Relaxed structures from a DFT study of Mo on C's site in SiC (P63mc); 4H polytype, hexagonal (h) C site, Mo relaxed off the site, like an interstitial beside a vacancy

They can include metastable forms, forms that only their symmetry keeps from distorting, and reference structures, such as a clean host or a free molecule. Many lattices were held, and may come from another functional.

A supercell with the defect (35 C, 1 Mo and 36 Si atoms, charge +2), relaxed in r2SCAN:
72
Lattice="9.228 0 0 4.614 7.9917 0 0 0 10.0714" pbc="T T T"
Si 6.163 5.332 0.016
Si 9.232 5.34 -0.001
Si 7.704 7.986 -0.001
C 1.681 2.744 1.767
C 4.586 2.697 1.839
C 3.092 5.285 1.839
C 3.102 0.002 1.891
C 6.2 0.026 1.921
C 7.702 2.703 1.898
C 6.166 5.334 1.904
C 9.244 5.346 1.89
C 4.655 7.98 1.898
Si 9.422 1.886 2.115
Si 3.104 1.77 2.498
Si 6.054 1.848 2.46
Si 4.629 4.447 2.517
Si 7.705 4.475 2.543
Si 10.776 4.464 2.497
Si 12.319 6.98 2.461
Si 6.191 7.097 2.543
Si 9.245 7.112 2.542
Mo 8.06 1.1 3.642
C 3.038 1.759 4.387
C 6.079 1.768 4.398
C 4.603 4.432 4.407
C 10.734 4.414 4.386
C 7.673 4.468 4.434
C 12.261 7.043 4.399
C 6.17 7.073 4.434
C 9.213 7.094 4.423
Si 10.709 2.629 4.982
Si 4.577 2.671 5.045
Si 3.064 5.289 5.044
Si 9.217 5.329 5.049
Si 7.686 7.979 5.049
Si 6.137 5.318 5.062
Si 10.713 7.959 5.09
Si 7.593 2.774 5.175
Si 4.663 7.851 5.174
C 6.153 -0.001 6.942
C 10.713 2.632 6.878
C 4.601 2.654 6.916
C 6.141 5.32 6.939
C 9.225 5.328 6.928
C 12.291 5.319 6.916
C 7.69 7.987 6.928
C 7.662 2.679 6.995
C 4.615 7.957 6.995
Si 3.058 3.54 7.497
Si 1.544 0.871 7.56
Si 4.608 0.884 7.562
Si 7.686 0.884 7.562
Si 6.12 3.562 7.584
Si 9.218 3.563 7.56
Si 4.608 6.18 7.584
Si 7.685 6.211 7.562
Si 10.761 6.21 7.562
C 1.553 0.89 9.445
C 3.095 3.561 9.368
C 9.24 3.561 9.445
C 4.625 0.888 9.456
C 7.702 0.893 9.455
C 6.149 3.56 9.466
C 4.621 6.206 9.465
C 7.693 6.216 9.453
C 10.773 6.223 9.455
Si 1.588 2.691 9.968
Si 4.607 2.672 10.03
Si 7.692 2.672 10.043
Si 3.081 5.315 10.03
Si 4.624 7.986 10.043
Si 6.171 0.009 10.066

A supercell with the defect (127 C, 1 Mo and 128 Si atoms, charge +2), relaxed in r2SCAN:
256
Lattice="12.304 0 0 6.152 10.6556 0 0 0 20.1428" pbc="T T T"
C 7.65 2.703 1.848
C 1.688 2.751 1.763
C 4.627 7.937 1.848
C 3.095 0 1.881
C 6.174 0.008 1.889
C 9.273 0.026 1.921
C 4.635 2.672 1.872
C 10.773 2.705 1.895
C 3.094 5.341 1.872
C 6.156 5.33 1.877
C 9.233 5.338 1.89
C 12.314 5.344 1.881
C 7.701 7.99 1.89
C 10.776 7.997 1.889
C 13.86 8.006 1.889
C 6.191 10.641 1.895
Si 12.503 1.891 2.114
Si 3.124 1.772 2.49
Si 6.146 1.782 2.514
Si 9.122 1.851 2.467
Si 4.622 4.444 2.511
Si 7.688 4.466 2.517
Si 10.774 4.484 2.534
Si 13.863 4.484 2.49
Si 6.174 7.088 2.517
Si 9.239 7.11 2.523
Si 12.315 7.12 2.52
Si 15.382 7.096 2.514
Si 16.93 9.638 2.467
Si 7.732 9.753 2.534
Si 10.786 9.769 2.519
Si 13.85 9.772 2.54
Mo 11.149 1.109 3.65
C 3.038 1.758 4.383
C 6.139 1.778 4.41
C 9.163 1.772 4.404
C 4.601 4.433 4.405
C 7.681 4.446 4.413
C 13.807 4.416 4.384
C 10.741 4.489 4.43
C 6.153 7.094 4.413
C 9.23 7.105 4.417
C 12.305 7.107 4.412
C 15.375 7.093 4.41
C 7.72 9.722 4.43
C 16.882 9.714 4.405
C 10.769 9.768 4.412
C 13.825 9.758 4.424
Si 6.14 0 5.048
Si 13.795 2.637 4.991
Si 4.589 2.664 5.038
Si 3.063 5.307 5.038
Si 6.136 5.319 5.045
Si 12.293 5.343 5.046
Si 10.765 7.992 5.045
Si 13.836 7.982 5.048
Si 9.235 10.639 5.046
Si 7.655 2.687 5.062
Si 9.203 5.353 5.057
Si 4.616 7.951 5.061
Si 7.698 7.958 5.057
Si 15.324 10.623 5.096
Si 10.67 2.792 5.178
Si 6.215 10.51 5.178
C 13.787 2.632 6.887
C 4.59 2.653 6.917
C 7.671 2.665 6.938
C 6.136 5.319 6.927
C 9.211 5.328 6.937
C 12.294 5.326 6.927
C 15.358 5.313 6.917
C 4.605 7.975 6.937
C 7.682 7.977 6.937
C 10.76 7.988 6.927
C 13.837 7.987 6.928
C 9.221 10.648 6.926
C 12.297 10.654 6.928
C 15.375 10.653 6.946
C 10.732 2.683 6.998
C 6.151 10.617 6.998
Si 3.048 3.536 7.54
Si 1.538 0.871 7.58
Si 4.604 0.879 7.564
Si 7.673 0.888 7.575
Si 10.755 0.881 7.579
Si 6.126 3.546 7.567
Si 9.187 3.568 7.602
Si 12.289 3.56 7.58
Si 4.596 6.196 7.566
Si 7.673 6.206 7.575
Si 10.754 6.215 7.567
Si 13.83 6.211 7.564
Si 6.145 8.836 7.602
Si 9.221 8.869 7.567
Si 12.296 8.875 7.565
Si 15.371 8.864 7.575
C 4.605 0.88 9.45
C 3.055 3.539 9.434
C 13.831 6.211 9.45
C 1.531 0.882 9.458
C 7.681 0.884 9.457
C 10.757 0.883 9.459
C 6.135 3.545 9.452
C 12.296 3.548 9.459
C 9.208 3.552 9.474
C 4.599 6.204 9.452
C 7.677 6.208 9.459
C 10.755 6.21 9.454
C 6.142 8.862 9.474
C 9.218 8.872 9.454
C 12.296 8.875 9.451
C 15.373 8.873 9.457
Si 4.599 2.657 10.073
Si 7.674 2.66 10.088
Si 10.755 2.661 10.085
Si 13.832 2.658 10.083
Si 6.14 5.321 10.081
Si 9.218 5.328 10.09
Si 12.296 5.327 10.082
Si 15.366 5.318 10.073
Si 7.685 7.982 10.09
Si 10.76 7.988 10.08
Si 13.833 7.987 10.08
Si 16.907 7.979 10.088
Si 9.223 10.648 10.082
Si 18.449 10.647 10.085
Si 12.296 10.65 10.08
Si 15.372 10.651 10.084
C 4.607 2.662 11.957
C 7.684 2.662 11.966
C 10.762 2.663 11.965
C 13.838 2.662 11.963
C 6.148 5.325 11.963
C 9.225 5.329 11.969
C 12.3 5.327 11.963
C 15.375 5.323 11.957
C 7.689 7.989 11.969
C 10.764 7.99 11.963
C 13.839 7.99 11.961
C 16.913 7.987 11.966
C 6.15 10.653 11.965
C 9.226 10.652 11.963
C 12.301 10.653 11.961
C 15.377 10.654 11.964
Si 3.074 1.774 12.59
Si 6.149 1.774 12.59
Si 9.225 1.776 12.593
Si 12.302 1.775 12.592
Si 4.611 4.438 12.588
Si 7.688 4.44 12.594
Si 10.764 4.441 12.594
Si 13.839 4.439 12.59
Si 6.151 7.102 12.593
Si 9.229 7.104 12.597
Si 12.303 7.105 12.593
Si 15.377 7.102 12.59
Si 7.69 9.766 12.594
Si 10.766 9.767 12.593
Si 13.84 9.767 12.592
Si 16.916 9.766 12.593
C 3.081 1.778 14.481
C 6.158 1.778 14.48
C 9.233 1.779 14.484
C 12.309 1.779 14.484
C 4.618 4.443 14.479
C 7.695 4.443 14.484
C 10.771 4.444 14.485
C 13.846 4.444 14.48
C 6.157 7.108 14.484
C 9.234 7.108 14.488
C 12.309 7.109 14.485
C 15.384 7.109 14.48
C 7.695 9.771 14.485
C 10.772 9.771 14.485
C 13.847 9.771 14.485
C 16.923 9.771 14.484
Si 0.005 0.002 15.099
Si 3.082 0.002 15.1
Si 6.158 0.003 15.103
Si 9.233 0.003 15.102
Si 1.543 2.667 15.096
Si 4.621 2.665 15.093
Si 7.695 2.666 15.101
Si 10.77 2.667 15.099
Si 3.08 5.334 15.093
Si 6.156 5.331 15.098
Si 9.232 5.331 15.103
Si 12.309 5.333 15.1
Si 4.618 7.995 15.101
Si 7.695 7.994 15.103
Si 10.772 7.995 15.105
Si 13.847 7.996 15.103
C 0.009 0.005 16.991
C 3.087 0.003 16.99
C 6.163 0.004 16.995
C 9.238 0.006 16.995
C 1.55 2.671 16.988
C 4.628 2.665 16.977
C 7.7 2.667 16.993
C 10.774 2.669 16.991
C 3.084 5.34 16.977
C 6.161 5.333 16.986
C 9.236 5.334 16.994
C 12.312 5.336 16.99
C 4.622 7.998 16.993
C 7.699 7.996 16.994
C 10.775 7.997 16.995
C 13.851 7.999 16.995
Si 1.551 0.889 17.602
Si 4.624 0.892 17.613
Si 7.699 0.891 17.617
Si 10.775 0.893 17.607
Si 3.1 3.565 17.583
Si 6.159 3.558 17.603
Si 9.236 3.559 17.61
Si 12.312 3.562 17.602
Si 4.623 6.218 17.603
Si 7.697 6.22 17.616
Si 10.773 6.222 17.618
Si 13.851 6.222 17.613
Si 6.162 8.882 17.61
Si 9.237 8.882 17.618
Si 12.312 8.884 17.621
Si 15.387 8.886 17.617
C 1.555 0.895 19.504
C 4.627 0.892 19.514
C 7.705 0.893 19.524
C 10.781 0.896 19.516
C 3.121 3.577 19.466
C 6.16 3.561 19.497
C 9.236 3.561 19.515
C 12.319 3.562 19.504
C 4.627 6.217 19.497
C 7.698 6.22 19.516
C 10.773 6.222 19.516
C 13.853 6.224 19.514
C 6.165 8.881 19.515
C 9.237 8.882 19.516
C 12.314 8.885 19.52
C 15.392 8.889 19.524
Si 1.601 2.7 20.027
Si 0.015 0 20.102
Si 3.094 -0.001 20.128
Si 6.165 0.003 20.137
Si 9.249 0.012 20.129
Si 4.634 2.671 20.118
Si 7.687 2.679 20.105
Si 10.774 2.677 20.102
Si 3.092 5.341 20.118
Si 6.161 5.333 20.125
Si 9.237 5.34 20.137
Si 12.313 5.343 20.128
Si 4.626 7.981 20.105
Si 7.705 7.993 20.137
Si 10.776 7.997 20.138
Si 13.851 8.001 20.137

A supercell with the defect (35 C, 1 Mo and 36 Si atoms, charge +2), relaxed in HSE06 with r2SCAN's correction to the forces for the k-mesh:
72
Lattice="9.2062 0 0 4.6031 7.9728 0 0 0 10.0483" pbc="T T T"
Si 6.157 0.011 0.001
Si 6.147 5.32 0.017
Si 9.209 5.328 0
Si 7.685 7.968 0
C 1.682 2.742 1.763
C 4.575 2.695 1.834
C 3.087 5.272 1.834
C 3.099 0.004 1.887
C 6.196 0.033 1.927
C 7.688 2.697 1.901
C 6.154 5.324 1.9
C 9.225 5.338 1.887
C 4.646 7.966 1.901
Si 9.408 1.888 2.115
Si 3.102 1.769 2.493
Si 6.042 1.855 2.458
Si 4.623 4.442 2.512
Si 7.693 4.47 2.539
Si 10.755 4.459 2.493
Si 12.299 6.963 2.458
Si 6.182 7.085 2.539
Si 9.232 7.102 2.539
Mo 8.044 1.103 3.621
C 3.035 1.763 4.377
C 6.076 1.774 4.389
C 4.599 4.43 4.398
C 10.714 4.409 4.376
C 7.663 4.466 4.425
C 12.243 7.036 4.39
C 6.163 7.064 4.424
C 9.2 7.086 4.414
Si 10.681 2.625 4.968
Si 4.57 2.67 5.033
Si 3.06 5.283 5.033
Si 9.199 5.322 5.039
Si 7.672 7.966 5.039
Si 6.126 5.31 5.05
Si 10.693 7.947 5.077
Si 7.578 2.771 5.157
Si 4.654 7.838 5.157
C 6.141 0.002 6.927
C 4.592 2.649 6.901
C 10.687 2.627 6.859
C 6.129 5.31 6.924
C 9.206 5.318 6.914
C 12.263 5.309 6.9
C 7.674 7.97 6.914
C 7.647 2.674 6.977
C 4.605 7.942 6.976
Si 1.539 0.868 7.543
Si 4.597 0.881 7.546
Si 7.667 0.882 7.547
Si 3.048 3.531 7.477
Si 9.194 3.554 7.543
Si 7.666 6.196 7.546
Si 10.734 6.196 7.546
Si 6.105 3.553 7.567
Si 4.596 6.166 7.567
C 3.083 3.551 9.344
C 1.544 0.886 9.426
C 4.611 0.883 9.436
C 7.68 0.889 9.436
C 6.131 3.549 9.445
C 9.213 3.55 9.426
C 4.606 6.19 9.444
C 7.671 6.199 9.431
C 10.743 6.208 9.436
Si 1.583 2.685 9.944
Si 4.594 2.666 10.006
Si 7.672 2.666 10.024
Si 3.072 5.302 10.006
Si 4.611 7.968 10.024

A supercell with the defect (35 C, 1 Mo and 36 Si atoms, charge +2), relaxed in PBEsol with r2SCAN's correction to the forces for the k-mesh:
72
Lattice="9.2371 0 0 4.6185 7.9995 0 0 0 10.0796" pbc="T T T"
Si 6.178 0.011 0.002
Si 6.168 5.338 0.017
Si 9.239 5.346 0.001
Si 7.71 7.995 0.001
C 4.588 2.707 1.836
C 1.693 2.754 1.77
C 3.098 5.285 1.835
C 3.11 0.004 1.893
C 6.218 0.033 1.935
C 7.714 2.702 1.912
C 6.176 5.343 1.906
C 9.257 5.357 1.893
C 4.658 7.994 1.912
Si 9.44 1.895 2.111
Si 3.113 1.775 2.504
Si 6.057 1.863 2.465
Si 4.64 4.457 2.521
Si 7.72 4.485 2.549
Si 10.791 4.475 2.503
Si 12.339 6.98 2.465
Si 6.205 7.11 2.549
Si 9.263 7.126 2.55
Mo 8.053 1.096 3.618
C 3.046 1.77 4.393
C 6.094 1.781 4.401
C 4.615 4.445 4.412
C 10.751 4.424 4.391
C 7.69 4.482 4.439
C 6.185 7.09 4.438
C 9.231 7.111 4.429
C 12.283 7.059 4.401
Si 10.712 2.631 4.982
Si 4.587 2.679 5.049
Si 3.071 5.302 5.049
Si 6.147 5.329 5.067
Si 9.232 5.34 5.056
Si 7.699 7.994 5.056
Si 10.732 7.976 5.094
Si 7.607 2.776 5.17
Si 4.668 7.871 5.169
C 10.722 2.635 6.881
C 4.608 2.657 6.923
C 6.15 5.328 6.946
C 9.237 5.336 6.937
C 12.304 5.328 6.922
C 7.701 7.997 6.937
C 6.164 0.003 6.95
C 7.673 2.682 6.999
C 4.62 7.97 6.998
Si 3.058 3.542 7.496
Si 1.544 0.871 7.568
Si 4.613 0.884 7.57
Si 7.694 0.886 7.57
Si 6.126 3.565 7.59
Si 9.225 3.567 7.567
Si 4.612 6.187 7.589
Si 7.692 6.217 7.57
Si 10.771 6.218 7.57
C 3.093 3.562 9.369
C 1.549 0.887 9.457
C 4.627 0.885 9.467
C 7.706 0.892 9.466
C 6.153 3.56 9.476
C 9.243 3.562 9.457
C 4.622 6.211 9.474
C 7.696 6.219 9.461
C 10.779 6.229 9.467
Si 1.588 2.693 9.975
Si 4.608 2.676 10.034
Si 3.082 5.319 10.034
Si 7.699 2.673 10.059
Si 4.626 7.996 10.059
